Relaxed structures from a DFT study of H on O's site in Zn2SnO4 (P4122)

They can include metastable forms and reference structures, such as a clean host or a free molecule. Learned potentials proposed many of the starting structures, and made any amorphous part.

A periodic cell (HO63Sn16Zn32, charge +1), relaxed in DD-RSH-CAM:
112
Lattice="6.133 6.133 -8.6148 6.133 -6.133 -8.6148 -6.133 6.133 -8.6148" pbc="T T T"
Zn 4.737 6.128 -23.712
O 4.544 3.205 -21.641
O 4.554 6.036 -21.592
Zn 6.142 4.735 -21.534
O 7.724 3.202 -21.435
Zn 4.369 7.688 -20.62
O 2.943 4.541 -19.49
Sn 7.581 3.047 -19.39
O 6.257 4.584 -19.424
O 2.932 1.593 -19.277
O 6.216 1.576 -19.337
O 9.056 1.582 -19.281
O 2.937 7.732 -19.286
Zn 4.6 4.588 -18.309
O 1.581 0.091 -17.279
O 7.708 0.082 -17.283
O 1.596 2.931 -17.331
O 7.725 2.928 -17.339
O 1.605 6.223 -17.286
O 1.613 9.06 -17.338
O 4.553 0.088 -17.179
O 10.685 0.09 -17.185
Zn 6.128 1.396 -17.23
Sn 9.195 1.444 -17.232
Sn 3.068 1.451 -17.228
O 4.607 6.258 -17.211
Zn 0.017 7.518 -17.225
Sn 3.086 7.584 -17.233
O 4.541 2.936 -17.127
Zn 1.551 4.583 -16.157
Zn 1.544 10.719 -16.161
Zn 7.674 4.563 -16.147
O 3.203 1.594 -15.18
O 9.335 1.595 -15.183
O 3.212 7.719 -15.183
Zn 4.736 0.003 -15.077
O -0.097 1.579 -15.123
O 6.038 1.581 -15.128
Sn -1.452 3.072 -15.098
Sn 4.68 3.069 -15.079
Zn -1.397 6.132 -15.076
O -0.092 7.711 -15.135
Sn -1.448 9.2 -15.076
O 3.197 -1.596 -14.973
O 9.331 -1.599 -14.974
O 3.204 4.548 -14.971
O -0.092 4.555 -15.032
O 6.036 4.561 -15.028
Zn 4.706 6.127 -15.044
O -0.09 10.688 -15.026
Zn 1.548 1.54 -14.01
Zn 7.669 1.547 -14.011
Zn 1.546 7.675 -14.003
O 4.533 -2.931 -13.02
O 4.551 -0.094 -12.971
O -1.599 3.205 -13.042
O 4.536 3.196 -13.026
O -1.582 6.039 -12.975
O 4.546 6.036 -12.955
Sn 3.068 -1.456 -12.93
Sn 9.193 -1.464 -12.925
Zn 6.135 -1.394 -12.917
O 7.723 -0.086 -12.872
Zn 0 4.744 -12.934
Sn 3.066 4.678 -12.921
Zn 6.129 4.739 -12.919
O 1.577 6.036 -12.869
O 7.726 -2.93 -12.811
O 1.582 -0.079 -12.835
O 1.589 3.192 -12.817
O 7.731 3.196 -12.817
Zn 4.601 1.544 -11.861
Zn -1.555 7.678 -11.846
O 2.952 -1.617 -10.873
H 0.102 1.693 -10.876
O -3.198 4.532 -10.876
O 2.924 4.517 -10.869
Sn 7.59 -3.065 -10.761
O 6.233 -1.578 -10.818
Zn 7.529 -0.006 -10.767
Sn 1.458 3.073 -10.775
Sn 7.576 3.076 -10.767
O 0.081 4.529 -10.82
O 6.221 4.557 -10.816
Zn 1.388 6.13 -10.768
O 6.227 -4.549 -10.719
Zn 1.557 -0.096 -10.734
O 2.889 1.563 -10.668
O 6.224 1.58 -10.714
Zn 4.609 -1.56 -9.689
Zn -1.556 4.588 -9.685
Zn 4.589 4.592 -9.693
O 1.569 0.099 -8.687
O 1.538 2.882 -8.73
Zn 6.135 -4.738 -8.619
O 4.552 0.09 -8.573
Sn 3.08 1.454 -8.61
O 4.538 -3.208 -8.521
O -1.552 2.91 -8.511
O 4.524 2.937 -8.514
Zn 0.052 1.386 -8.42
Zn 1.538 4.595 -7.529
O 3.195 1.595 -6.568
O 3.199 -1.591 -6.362
O -0.099 1.575 -6.439
Sn -1.459 3.072 -6.448
O -0.094 4.55 -6.408
Zn 1.562 1.549 -5.347
Sn 3.057 -1.443 -4.311
O 1.575 -0.093 -4.25
Zn -1.544 1.547 -3.222
Zn 1.397 0.004 -2.149

A periodic cell (HO63Sn16Zn32, net moment 1 μB), relaxed in DD-RSH-CAM:
112
Lattice="6.133 6.133 -8.6148 6.133 -6.133 -8.6148 -6.133 6.133 -8.6148" pbc="T T T"
Zn 4.739 6.126 -23.709
O 4.547 3.205 -21.64
O 4.56 6.042 -21.59
Zn 6.142 4.734 -21.534
O 7.722 3.203 -21.438
Zn 4.396 7.69 -20.605
O 2.943 4.544 -19.488
Sn 7.577 3.048 -19.391
O 6.254 4.591 -19.425
O 2.93 1.591 -19.28
O 6.213 1.57 -19.335
O 9.053 1.578 -19.283
O 2.942 7.734 -19.289
Zn 4.599 4.584 -18.308
O 1.579 0.089 -17.281
O 7.707 0.078 -17.285
O 1.593 2.932 -17.328
O 7.723 2.927 -17.337
O 1.604 6.222 -17.287
O 1.613 9.059 -17.338
O 4.554 0.087 -17.174
O 10.687 0.088 -17.182
Sn 3.066 1.45 -17.23
Zn 6.13 1.395 -17.23
Sn 9.195 1.442 -17.232
O 4.611 6.256 -17.211
Zn 0.017 7.518 -17.226
Sn 3.089 7.582 -17.234
O 4.543 2.935 -17.124
Zn 1.552 4.583 -16.156
Zn 1.544 10.718 -16.162
Zn 7.677 4.562 -16.148
O 3.206 1.593 -15.18
O 9.338 1.591 -15.179
O 3.213 7.717 -15.183
Zn 4.739 0.002 -15.076
O -0.093 1.576 -15.122
O 6.042 1.58 -15.129
Sn -1.448 3.069 -15.099
Sn 4.684 3.071 -15.074
Zn -1.395 6.133 -15.077
O -0.09 7.711 -15.139
Sn -1.447 9.202 -15.076
O 3.197 -1.593 -14.977
O 9.33 -1.596 -14.976
O -0.09 4.556 -15.029
O 3.203 4.551 -14.966
O 6.04 4.566 -15.026
Zn 4.708 6.128 -15.045
O -0.087 10.689 -15.024
Zn 1.552 1.537 -14.014
Zn 7.672 1.547 -14.009
Zn 1.546 7.677 -14.003
O 4.535 -2.93 -13.018
O 4.553 -0.091 -12.971
O -1.595 3.205 -13.039
O 4.536 3.197 -13.024
O -1.579 6.04 -12.978
O 4.543 6.035 -12.957
Sn 3.068 -1.455 -12.931
Sn 9.197 -1.462 -12.925
Zn 6.135 -1.394 -12.917
O 7.723 -0.084 -12.869
Zn 0.001 4.745 -12.932
Sn 3.059 4.671 -12.909
Zn 6.129 4.739 -12.918
O 1.576 6.038 -12.869
O 7.725 -2.927 -12.812
O 1.58 -0.077 -12.832
O 1.584 3.187 -12.826
O 7.732 3.197 -12.818
Zn 4.599 1.547 -11.861
Zn -1.556 7.677 -11.846
O 2.948 -1.609 -10.871
H 0.082 1.698 -10.898
O -3.198 4.532 -10.874
O 2.918 4.51 -10.859
Sn 7.588 -3.065 -10.761
O 6.23 -1.575 -10.819
Zn 7.529 -0.005 -10.767
Sn 1.445 3.065 -10.787
Sn 7.574 3.075 -10.767
O 0.074 4.529 -10.82
O 6.218 4.558 -10.818
Zn 1.386 6.125 -10.768
O 6.224 -4.55 -10.717
Zn 1.546 -0.087 -10.734
O 2.888 1.565 -10.668
O 6.222 1.579 -10.713
Zn 4.606 -1.561 -9.69
Zn -1.559 4.589 -9.682
Zn 4.587 4.592 -9.693
O 1.571 0.099 -8.688
O 1.535 2.882 -8.736
Zn 6.135 -4.738 -8.619
O 4.553 0.088 -8.573
Sn 3.084 1.456 -8.61
O 4.541 -3.208 -8.523
O -1.547 2.908 -8.513
O 4.526 2.938 -8.514
Zn 0.053 1.385 -8.426
Zn 1.539 4.593 -7.53
O 3.194 1.595 -6.568
O 3.201 -1.589 -6.362
O -0.095 1.574 -6.442
Sn -1.458 3.073 -6.447
O -0.09 4.551 -6.407
Zn 1.564 1.552 -5.345
Sn 3.058 -1.442 -4.31
O 1.573 -0.091 -4.247
Zn -1.548 1.546 -3.222
Zn 1.394 0.004 -2.149
